Relaxed structures from a DFT study of an O vacancy near the interface of amorphous HfO2 on amorphous In3GaZn2O8

They can include metastable forms and reference structures, such as a clean host or a free molecule. Learned potentials proposed many of the starting structures, and made any amorphous part.

A periodic cell (Ga10Hf40In30O159Zn20, charge +2), relaxed in HSE06:
259
Lattice="11 0 0 0 11 0 0 0 26.6804" pbc="T T T"
O 7.967 0.945 0.013
O 4.329 5.728 0.333
In 1.706 9.216 0.296
O 5.015 0.048 0.584
Ga 0.829 4.017 0.755
O 3.453 8.248 0.752
O 10.505 5.397 0.875
In 9.699 1.741 0.984
Zn 5.081 1.931 1.11
O 0.331 7.767 1.193
O 7.001 5.339 1.381
Zn 6.922 7.438 1.539
O 7.452 9.629 1.472
In 1.933 0.914 1.926
O 0.596 2.53 1.895
In 9.63 9.339 1.861
O 1.912 4.988 2.007
In 4.851 9.51 1.973
O 0.717 10.178 1.959
In 3.656 6.483 2.104
Zn 7.243 0.423 2.23
O 8.791 7.386 2.207
In 8.867 5.193 2.251
O 3.552 2.161 2.423
Ga 0.712 6.39 2.417
O 9.265 0.341 2.52
O 6.424 2.331 2.537
Zn 5.999 4.214 2.578
O 9.182 3.182 2.806
O 5.33 7.619 2.81
O 3.123 10.394 2.98
Zn 3.001 3.772 3.334
O 2.105 7.255 3.32
O 4.553 5.042 3.531
O 5.829 10.713 3.536
O 10.507 5.737 3.653
In 1.552 9.178 3.702
Zn 4.293 0.872 3.784
Zn 7.737 2.446 3.98
In 10.935 3.505 4.039
O 7.685 5.457 4.076
O 10.318 9.064 4.077
O 0.575 1.446 4.355
In 9.135 7.3 4.477
In 9.987 0.125 4.576
In 5.827 6.551 4.654
O 8.064 0.741 4.942
O 1.861 3.893 4.916
O 7.267 8.101 4.908
In 6.707 9.985 5.325
O 3.517 1.442 5.408
O 7.148 3.169 5.723
O 1.918 9 5.72
O 9.829 3.827 5.809
Ga 8.134 4.787 5.785
O 4.125 6.885 6.024
In 1.589 1.562 6.167
In 2.688 5.294 6.215
O 4.801 9.766 6.313
O 9.09 6.339 6.427
O 6.431 5.52 6.468
O 10.752 0.128 6.596
Ga 3.471 8.51 6.574
Ga 4.238 0.47 6.797
In 7.661 1.507 6.942
Zn 5.601 3.637 6.965
Zn 0.95 9.68 7.159
O 7.586 10.456 7.164
O 5.578 1.548 7.328
O 3.895 4.317 7.506
O 1.127 5.674 7.469
O 2.639 0.214 7.654
In 10.747 4.12 7.681
Zn 5.678 6.613 7.824
O 0.912 2.392 7.946
O 9.091 2.468 8.103
Ga 8.612 6.951 8.076
O 2.885 8.242 8.325
O 7.075 7.927 8.408
In 10.255 0.653 8.577
O 10.152 7.406 8.942
O 6.152 3.596 8.983
Zn 1.591 6.814 8.96
O 0.652 9.939 9.023
In 6.976 9.937 9.081
Zn 5.495 1.594 9.372
O 8.021 5.69 9.37
Zn 1.99 2.065 9.501
In 2.839 10.032 9.489
In 8.09 3.614 9.581
In 4.275 4.423 9.583
O 4.909 10.57 9.643
O 7.305 1.035 9.663
O 10.292 4.479 9.729
O 5.184 6.393 9.697
O 9.075 10.081 9.747
O 3.863 2.43 9.897
Ga 10.506 8.904 10.086
O 2.675 5.681 10.269
O 10.384 1.325 10.508
Ga 10.23 6.193 10.617
In 6.988 7.062 10.63
O 2.251 0.52 10.784
O 0.757 7.486 10.754
O 6.534 9.05 11.069
In 3.87 7.139 11.179
In 8.518 0.667 11.258
O 1.623 3.009 11.251
O 8.918 7.322 11.394
O 3.388 9.087 11.446
O 8.455 2.982 11.567
In 10.6 3.142 11.589
Ga 5.104 10.132 11.565
Zn 0.681 0.401 11.865
In 3.553 1.918 11.953
O 10.804 9.617 11.971
O 4.05 4.071 12.09
In 2.035 4.816 12.146
O 10.834 5.215 12.195
O 5.407 0.895 12.268
O 5.559 6.658 12.439
In 1.292 8.265 12.729
In 9.076 8.72 12.967
O 8.058 10.705 12.98
O 10.706 1.551 13.131
O 2.68 6.632 13.1
Zn 8.068 3.852 13.168
Ga 5.005 5.071 13.261
O 2.552 0.992 13.552
O 5.12 9.795 13.569
O 6.362 4.01 13.82
O 10.669 7.469 13.811
Zn 5.888 8.011 13.914
O 1.208 3.933 13.97
Hf 6.31 0.362 14.223
O 7.74 7.91 14.232
Zn 3.306 10.351 14.319
Hf 10.941 5.574 14.385
O 9.189 4.542 14.466
O 2.2 8.735 14.612
Zn 9.759 0.674 14.723
Hf 1.14 2.023 14.689
O 4.33 5.305 14.974
O 5.208 1.895 15.12
Hf 3.137 7.021 15.348
O 8.022 0.47 15.382
O 0.47 10.924 15.352
Zn 8.28 6.747 15.605
O 4.915 7.955 15.629
O 10.408 2.399 15.678
Hf 5.79 3.889 15.822
O 1.471 5.932 15.782
O 5.791 10.687 16.127
O 2.429 2.337 16.218
O 9.99 5.939 16.256
O 3.084 10.683 16.273
O 7.469 2.816 16.415
O 6.95 5.436 16.396
Hf 9.258 3.848 16.492
Hf 1.334 9.72 16.677
Hf 4.315 1.159 16.843
O 7.638 7.901 17.12
O 2.478 7.829 17.235
Hf 5.815 8.899 17.191
Hf 7.796 0.928 17.328
O 4.596 3.39 17.347
O 10.788 8.271 17.39
O 0.156 4.106 17.592
Hf 0.651 6.399 17.636
O 9.479 10.683 17.669
Hf 2.045 3.297 17.904
O 9.255 2.087 18.243
O 5.943 1.255 18.29
O 8.649 4.659 18.254
Hf 7.091 6.013 18.37
O 5.298 7.364 18.419
Hf 9.043 8.805 18.366
O 4.507 9.88 18.517
O 7.223 10.026 18.499
O 1.286 10.662 18.468
O 3.368 1.846 18.671
O 2.193 5.179 18.689
O 0.91 2.131 19.127
Hf 10.499 0.562 19.23
O 5.987 4.774 19.321
Hf 5.248 2.964 19.447
Hf 3.64 8.136 19.406
Hf 10.084 3.674 19.456
O 10.707 5.864 19.513
O 8.361 7.18 19.531
O 1.531 7.715 19.749
O 10.035 9.486 20.004
Hf 5.909 10.674 20.028
Hf 2.512 0.654 20.093
O 6.838 2.399 20.506
Hf 1.559 5.767 20.618
O 3.653 6.536 20.65
O 4.53 1.008 20.724
O 9.848 1.935 20.709
O 8.75 4.478 20.773
O 2.73 9.702 20.752
O 5.079 9.007 20.902
O 0.651 0.175 21.003
O 0.521 3.976 21.039
O 4.327 3.653 21.154
Hf 9.324 6.328 21.157
Hf 0.723 9.061 21.191
O 7.331 10.594 21.388
O 2.326 1.895 21.725
O 0.142 6.969 21.879
Hf 7.499 3.438 21.998
Hf 0.348 2.121 22.073
O 8.065 7.585 22.131
Hf 4.432 5.464 22.217
O 6.446 5.172 22.405
O 2.296 5.598 22.516
Hf 3.93 9.126 22.609
Hf 4.175 2.117 22.663
Hf 8.215 9.499 22.688
O 1.986 8.56 22.834
O 10.231 9.376 22.812
O 4.249 0.015 23.144
O 8.892 5.35 23.121
O 6.216 2.314 23.275
O 8.904 2.577 23.301
O 4.796 7.348 23.273
O 4.061 4.024 23.63
O 0.608 0.635 23.732
O 0.45 3.202 23.819
Hf 7.306 6.554 23.827
Hf 1.415 6.837 23.778
O 7.285 8.613 24.291
O 8.63 10.871 24.304
Hf 9.745 4.149 24.538
O 3.217 1.794 24.574
Hf 7.538 1.684 24.717
Hf 10.531 10.217 24.694
O 10.992 5.872 24.85
O 3.782 9.182 24.873
O 6.163 0.16 25
O 5.792 5.802 25.015
O 2.842 6.278 25.042
Hf 4.154 0.098 25.294
Hf 1.189 1.861 25.264
O 0.618 8.454 25.261
O 8.051 3.504 25.49
O 8.476 6.305 25.536
Hf 3.844 4.307 25.59
Hf 4.517 7.368 25.602
Hf 7.337 9.835 26.09
O 10.87 0.52 26.209
O 10.602 3.086 26.211
O 5.285 3.14 26.331
O 2.165 3.487 26.278
Zn 6.724 4.632 26.309
Hf 10.162 7.068 26.253
O 9.332 9.064 26.277
O 2.381 0.249 26.52
O 6.047 8.281 26.615

A periodic cell (Ga10Hf40In30O159Zn20, charge +1, net moment 1 μB), relaxed in HSE06:
259
Lattice="11 0 0 0 11 0 0 0 26.6804" pbc="T T T"
O 7.958 0.931 0.001
O 4.328 5.74 0.326
In 1.709 9.213 0.293
O 5.034 0.025 0.574
Ga 0.839 4.01 0.754
O 3.466 8.251 0.751
O 10.533 5.354 0.886
In 9.684 1.741 0.973
Zn 5.06 1.903 1.111
O 0.397 7.755 1.151
O 6.996 5.274 1.376
Zn 6.907 7.36 1.41
O 7.445 9.611 1.471
O 8.867 7.307 1.605
In 9.621 9.331 1.837
O 0.604 2.529 1.914
In 1.917 0.888 1.962
O 1.939 4.995 1.985
In 4.861 9.491 1.97
O 0.713 10.153 1.995
In 3.665 6.482 2.11
Zn 7.224 0.402 2.203
In 8.879 5.189 2.234
O 3.556 2.125 2.44
Ga 0.731 6.394 2.387
O 9.253 0.336 2.518
O 6.437 2.287 2.522
Zn 5.983 4.159 2.544
O 9.187 3.165 2.796
O 5.381 7.597 2.763
O 3.128 10.362 2.999
Zn 3.017 3.771 3.3
O 2.108 7.261 3.309
O 4.582 5.021 3.501
O 5.821 10.694 3.539
O 10.482 5.824 3.614
Zn 4.272 0.835 3.821
In 1.575 9.162 3.766
Zn 7.76 2.38 3.962
In 10.974 3.422 4.008
O 10.276 9.005 4.018
O 7.764 5.552 4.051
O 0.621 1.356 4.356
In 9.985 0.085 4.555
In 9.207 7.254 4.606
In 5.798 6.591 4.653
O 1.849 3.934 4.823
O 7.324 8.102 4.871
O 8.06 0.674 4.976
In 6.674 9.949 5.322
O 3.526 1.381 5.463
O 7.143 3.124 5.67
O 9.797 3.774 5.718
Ga 8.128 4.748 5.726
O 3.943 6.918 5.76
O 1.856 9.078 5.835
In 1.579 1.313 6.232
In 2.683 5.273 6.177
O 4.767 9.748 6.325
O 6.464 5.539 6.36
O 9.194 6.251 6.47
O 10.734 0.053 6.579
Ga 3.445 8.462 6.62
Zn 5.606 3.622 6.846
Ga 4.304 0.47 6.869
In 7.684 1.447 6.958
Zn 0.437 9.29 7.109
O 7.481 10.373 7.214
O 5.625 1.601 7.409
O 3.916 4.259 7.438
O 1.105 5.594 7.43
In 10.675 4.058 7.613
O 2.758 0.355 7.823
Ga 9.235 7.508 7.799
O 0.91 2.362 7.923
O 9.133 2.333 8.069
Zn 6.48 6.152 8.148
O 2.996 8.159 8.421
In 10.368 0.658 8.623
O 7.607 7.659 8.643
O 6.453 4.143 8.754
Zn 1.449 6.755 8.961
O 0.616 9.863 8.98
In 7.083 9.732 9.125
O 10.448 7.205 9.157
Zn 5.461 1.385 9.433
Zn 2.11 2.128 9.436
O 9.811 4.555 9.441
In 4.414 4.496 9.472
In 2.758 10.018 9.484
O 5.025 10.465 9.58
O 5.364 6.458 9.747
O 9.113 10.115 9.733
O 7.33 1.272 9.774
In 8.078 3.357 9.766
O 4.03 2.53 9.908
O 2.741 5.647 10.135
Ga 10.565 8.843 10.275
O 10.472 1.33 10.563
O 2.347 0.589 10.747
Ga 9.746 5.981 10.684
In 3.745 7.373 10.679
O 1.33 7.853 10.783
O 1.593 3.061 11.146
In 6.948 7.067 11.126
O 6.609 9.081 11.124
O 7.975 5.314 11.191
O 9.155 7.706 11.248
In 8.609 0.642 11.298
O 3.542 9.213 11.475
Ga 5.159 10.167 11.573
Zn 0.792 0.381 11.841
O 8.581 2.785 11.783
In 10.663 3.051 11.925
In 3.577 1.983 11.97
In 2.016 4.888 11.993
O 10.832 5.256 12.038
O 10.838 9.677 12.049
O 5.428 0.92 12.236
O 3.969 4.082 12.16
O 5.17 6.809 12.467
In 1.295 8.287 12.816
Zn 8.043 4.306 12.912
In 9.085 8.788 13.049
O 8.044 10.675 13
O 10.781 1.37 13.214
Ga 4.922 5.147 13.255
O 2.167 6.419 13.443
O 2.593 0.999 13.553
O 5.181 9.863 13.639
O 1.059 3.807 13.817
O 6.367 4.166 13.755
O 10.601 7.537 13.886
O 7.638 7.617 13.916
Zn 5.778 8.03 13.958
Hf 6.35 0.411 14.22
O 9.277 4.587 14.368
Hf 0.059 5.624 14.353
Zn 3.355 10.367 14.352
O 2.251 8.75 14.642
Hf 1.17 1.968 14.73
Zn 9.784 0.656 14.801
O 4.315 5.319 15.011
O 5.213 1.935 15.066
O 8.052 0.375 15.406
Hf 3.077 6.953 15.386
O 0.508 10.928 15.427
Zn 8.283 6.741 15.493
O 10.418 2.394 15.702
Hf 5.836 3.9 15.737
O 4.852 7.975 15.663
O 1.491 5.779 15.91
O 2.462 2.419 16.215
O 10.014 5.97 16.216
O 5.811 10.762 16.165
O 7.503 2.79 16.335
O 6.997 5.434 16.343
O 3.098 10.742 16.303
Hf 9.26 3.889 16.394
Hf 1.38 9.715 16.721
Hf 4.343 1.237 16.836
O 7.637 7.946 17.007
Hf 5.789 8.924 17.184
Hf 7.779 0.921 17.328
O 4.712 3.378 17.319
O 2.438 7.808 17.25
O 10.782 8.284 17.395
O 0.095 4.099 17.609
Hf 0.606 6.4 17.663
O 9.466 10.683 17.67
Hf 1.974 3.315 17.915
O 8.628 4.644 18.194
O 5.936 1.26 18.322
O 9.2 2.053 18.296
Hf 7.084 6.009 18.319
Hf 9.022 8.807 18.333
O 5.306 7.377 18.413
O 4.486 9.87 18.533
O 7.204 10.015 18.506
O 1.283 10.655 18.5
O 3.351 1.905 18.673
O 2.161 5.158 18.728
O 0.872 2.118 19.123
Hf 10.463 0.552 19.253
O 5.983 4.805 19.31
Hf 5.243 2.996 19.442
Hf 10.02 3.66 19.438
Hf 3.643 8.129 19.433
O 10.674 5.871 19.515
O 8.336 7.18 19.478
O 1.521 7.712 19.769
O 10.008 9.477 19.998
Hf 5.883 10.676 20.027
Hf 2.491 0.67 20.084
O 6.813 2.43 20.523
Hf 1.523 5.765 20.644
O 4.504 1.009 20.723
O 9.818 1.931 20.729
O 8.69 4.496 20.727
O 3.635 6.525 20.662
O 2.714 9.711 20.762
O 5.057 8.998 20.911
O 0.632 0.178 21.011
O 0.471 3.979 21.036
Hf 9.291 6.332 21.133
O 4.307 3.666 21.156
Hf 0.705 9.065 21.193
O 7.306 10.604 21.384
O 2.301 1.909 21.72
O 0.101 6.965 21.885
Hf 7.488 3.464 22.012
Hf 0.319 2.134 22.082
O 8.037 7.588 22.105
Hf 4.393 5.464 22.238
O 6.409 5.183 22.405
O 2.256 5.613 22.539
Hf 3.893 9.129 22.613
Hf 4.155 2.116 22.655
Hf 8.203 9.502 22.672
O 1.953 8.553 22.836
O 10.216 9.378 22.804
O 4.235 0.014 23.14
O 8.857 5.327 23.085
O 6.198 2.329 23.278
O 8.89 2.587 23.3
O 4.772 7.358 23.283
O 4.024 4.012 23.636
O 0.586 0.647 23.731
O 0.428 3.219 23.828
Hf 7.276 6.555 23.809
Hf 1.35 6.845 23.816
O 7.285 8.616 24.273
O 8.614 10.881 24.278
O 3.194 1.778 24.565
Hf 9.722 4.179 24.556
Hf 7.531 1.68 24.698
Hf 10.515 10.21 24.692
O 10.936 5.886 24.896
O 3.74 9.189 24.872
O 6.146 0.165 24.983
O 5.753 5.789 24.997
O 2.805 6.282 25.05
Hf 4.138 0.099 25.293
Hf 1.171 1.86 25.262
O 0.593 8.469 25.262
O 8.043 3.483 25.502
O 8.428 6.244 25.492
Hf 3.832 4.314 25.596
Hf 4.484 7.37 25.59
Hf 7.319 9.846 26.077
O 10.87 0.509 26.216
O 10.592 3.069 26.214
O 9.315 9.112 26.232
O 5.254 3.134 26.348
O 2.163 3.473 26.276
Zn 6.711 4.624 26.283
Hf 10.049 7.088 26.345
O 2.384 0.252 26.547
O 6.033 8.287 26.564

A periodic cell (Ga10Hf40In30O159Zn20), relaxed in HSE06:
259
Lattice="11 0 0 0 11 0 0 0 26.6804" pbc="T T T"
O 4.288 5.765 0.317
In 1.679 9.225 0.288
O 4.992 0.088 0.564
O 3.443 8.277 0.715
Ga 0.797 4.063 0.773
O 10.481 5.394 0.948
In 9.647 1.794 0.997
Zn 5.11 1.971 1.143
O 0.363 7.791 1.149
O 6.988 5.308 1.409
Zn 6.858 7.368 1.407
O 8.814 7.362 1.515
O 7.408 9.692 1.469
In 1.932 0.917 1.879
O 0.604 2.547 1.918
In 9.575 9.365 1.859
In 4.852 9.523 1.935
O 0.685 10.211 1.934
O 1.878 5.055 2.005
In 3.614 6.508 2.104
Zn 7.215 0.438 2.312
O 3.546 2.158 2.413
In 8.844 5.3 2.368
Ga 0.664 6.458 2.434
O 9.227 0.383 2.538
O 6.437 2.31 2.601
Zn 6.107 4.225 2.749
O 5.324 7.623 2.728
O 9.183 3.205 2.788
O 3.105 10.399 2.94
Zn 3.002 3.803 3.265
O 2.069 7.34 3.291
O 4.534 5.051 3.484
O 5.772 10.706 3.547
O 10.367 6.041 3.676
In 1.526 9.248 3.729
Zn 4.231 0.865 3.797
In 10.968 3.361 4.002
O 10.269 9.101 3.974
Zn 7.79 2.436 4.051
O 7.564 5.268 4.099
O 0.568 1.33 4.416
In 9.928 0.092 4.617
In 5.754 6.582 4.623
O 7.285 8.074 4.687
O 1.822 3.972 4.769
O 8.02 0.685 5.026
In 9.33 7.451 4.963
In 6.637 9.896 5.283
O 3.448 1.351 5.441
O 9.807 3.813 5.659
O 3.85 6.911 5.705
O 7.114 3.047 5.818
O 1.797 9.212 5.796
Ga 8.053 4.665 5.873
In 2.633 5.257 6.169
In 1.521 1.204 6.271
O 6.33 5.55 6.344
O 4.718 9.713 6.301
Ga 3.349 8.462 6.528
O 10.695 10.936 6.651
Ga 4.253 0.434 6.814
Zn 5.525 3.575 6.875
In 7.619 1.377 7.102
O 7.427 10.286 7.164
Zn 0.524 9.176 7.292
O 5.539 1.555 7.409
O 1.06 5.553 7.444
O 3.849 4.253 7.463
Ga 9.014 7.15 7.549
In 10.602 4.056 7.646
O 8.744 5.276 7.591
O 2.755 0.381 7.856
O 0.85 2.314 7.945
Zn 6.367 6.099 8.13
O 9.084 2.389 8.175
O 2.768 8.179 8.276
O 10.494 7.848 8.352
In 10.367 0.657 8.615
O 7.535 7.611 8.641
O 6.343 4.071 8.818
Zn 1.475 6.715 8.939
In 7.045 9.723 9.103
O 0.696 9.988 9.153
Zn 5.399 1.345 9.419
Zn 2.13 2.018 9.411
In 4.328 4.474 9.501
In 2.796 9.962 9.469
O 7.23 0.93 9.555
O 4.899 10.396 9.648
In 8.172 3.732 9.661
O 9.09 10.106 9.702
O 10.223 4.511 9.792
O 5.339 6.405 9.798
O 4.004 2.494 9.907
Ga 10.463 8.833 10.076
O 2.739 5.679 10.242
O 10.438 1.246 10.563
O 0.623 7.307 10.685
O 2.404 0.531 10.808
Ga 10.069 6.055 10.939
In 7.08 7.048 10.893
In 3.923 7.123 11.15
O 9.14 7.715 11.122
O 6.532 9.019 11.108
In 8.476 0.665 11.178
O 1.646 3.007 11.177
O 8.145 5.333 11.213
O 3.335 9.031 11.479
O 8.473 2.773 11.588
In 10.612 3.043 11.61
Ga 5.077 10.098 11.573
Zn 0.779 0.371 11.819
In 3.598 1.946 11.962
O 10.943 9.61 12.01
O 4.059 4.062 12.142
In 2.06 4.788 12.108
O 5.446 0.87 12.217
O 10.874 5.101 12.307
O 5.496 6.71 12.539
In 1.347 8.214 12.686
Zn 8.064 4.218 12.883
O 8.086 10.693 12.943
In 9.186 8.809 12.977
O 2.659 6.59 13.111
O 10.838 1.517 13.155
Ga 5.012 5.08 13.291
O 2.649 1.015 13.592
O 5.149 9.815 13.58
O 6.42 4.054 13.796
O 10.697 7.41 13.76
O 1.308 3.923 14.003
Zn 5.931 8.046 13.958
O 7.804 7.792 14.055
Hf 6.356 0.39 14.189
Zn 3.328 10.341 14.335
O 9.194 4.563 14.43
Hf 10.99 5.536 14.414
O 2.224 8.722 14.622
Zn 9.806 0.734 14.705
Hf 1.212 2.027 14.691
O 4.347 5.31 15.011
O 5.235 1.903 15.083
O 8.071 0.462 15.348
Hf 3.156 7.018 15.363
O 0.499 10.934 15.385
Zn 8.309 6.737 15.543
O 4.933 7.979 15.639
O 10.457 2.435 15.671
Hf 5.841 3.885 15.774
O 1.506 5.927 15.828
O 5.856 10.726 16.132
O 2.476 2.348 16.249
O 10.011 5.95 16.259
O 3.124 10.694 16.286
O 7.49 2.796 16.394
Hf 9.254 3.856 16.443
O 6.986 5.441 16.363
Hf 1.368 9.732 16.685
Hf 4.344 1.199 16.838
O 7.652 7.931 17.049
Hf 5.821 8.926 17.2
Hf 7.795 0.911 17.302
O 4.677 3.371 17.326
O 2.516 7.839 17.263
O 10.809 8.286 17.38
O 0.144 4.114 17.596
Hf 0.655 6.41 17.655
O 9.477 10.684 17.653
Hf 2.02 3.308 17.917
O 9.245 2.074 18.242
O 8.641 4.654 18.218
O 5.953 1.256 18.304
Hf 7.093 6.018 18.336
Hf 9.048 8.807 18.338
O 5.315 7.383 18.42
O 4.509 9.891 18.52
O 7.226 10.019 18.505
O 1.287 10.679 18.47
O 3.372 1.883 18.68
O 2.186 5.18 18.708
O 0.9 2.135 19.126
Hf 10.485 0.567 19.23
O 5.984 4.8 19.298
Hf 5.25 2.988 19.446
Hf 10.054 3.681 19.44
Hf 3.632 8.148 19.403
O 10.689 5.881 19.504
O 8.349 7.191 19.492
O 1.515 7.726 19.746
O 10.024 9.496 19.985
Hf 5.897 10.692 20.029
Hf 2.499 0.682 20.096
O 6.83 2.438 20.512
Hf 1.532 5.787 20.638
O 3.632 6.552 20.649
O 4.518 1.028 20.724
O 9.835 1.948 20.703
O 8.711 4.501 20.728
O 2.715 9.72 20.742
O 5.063 9.03 20.908
O 0.636 0.191 21.001
O 0.487 3.999 21.031
O 4.309 3.686 21.147
Hf 9.297 6.343 21.143
Hf 0.708 9.081 21.195
O 7.325 10.622 21.375
O 2.298 1.93 21.717
O 0.104 6.99 21.874
Hf 7.486 3.487 22.007
Hf 0.315 2.152 22.087
O 8.045 7.609 22.103
Hf 4.388 5.495 22.236
O 6.405 5.206 22.396
O 2.251 5.646 22.532
Hf 3.899 9.151 22.614
Hf 4.151 2.15 22.661
Hf 8.206 9.521 22.677
O 1.959 8.572 22.826
O 10.221 9.406 22.799
O 4.208 0.05 23.13
O 8.855 5.354 23.067
O 6.187 2.354 23.257
O 8.883 2.615 23.289
O 4.785 7.375 23.265
O 4.021 4.051 23.632
O 0.581 0.688 23.721
O 0.409 3.257 23.822
Hf 7.261 6.581 23.809
Hf 1.334 6.872 23.826
O 7.278 8.639 24.272
O 8.608 10.914 24.259
O 3.189 1.832 24.568
Hf 9.697 4.228 24.568
Hf 7.524 1.71 24.691
Hf 10.506 10.252 24.698
O 3.761 9.217 24.846
O 10.936 5.909 24.923
O 6.135 0.195 24.969
O 5.753 5.822 25.014
O 2.8 6.317 25.027
O 0.582 8.506 25.247
Hf 4.124 0.136 25.288
Hf 1.146 1.914 25.26
O 8.007 3.526 25.473
O 8.428 6.243 25.461
Hf 3.821 4.329 25.602
Hf 4.475 7.396 25.594
Hf 7.311 9.896 26.085
O 10.838 0.577 26.197
O 10.569 3.124 26.222
O 9.301 9.161 26.217
O 5.25 3.156 26.333
O 2.137 3.516 26.295
Zn 6.697 4.648 26.331
Hf 10.008 7.12 26.37
O 2.35 0.27 26.492
O 7.954 0.982 26.649
O 6.015 8.336 26.564
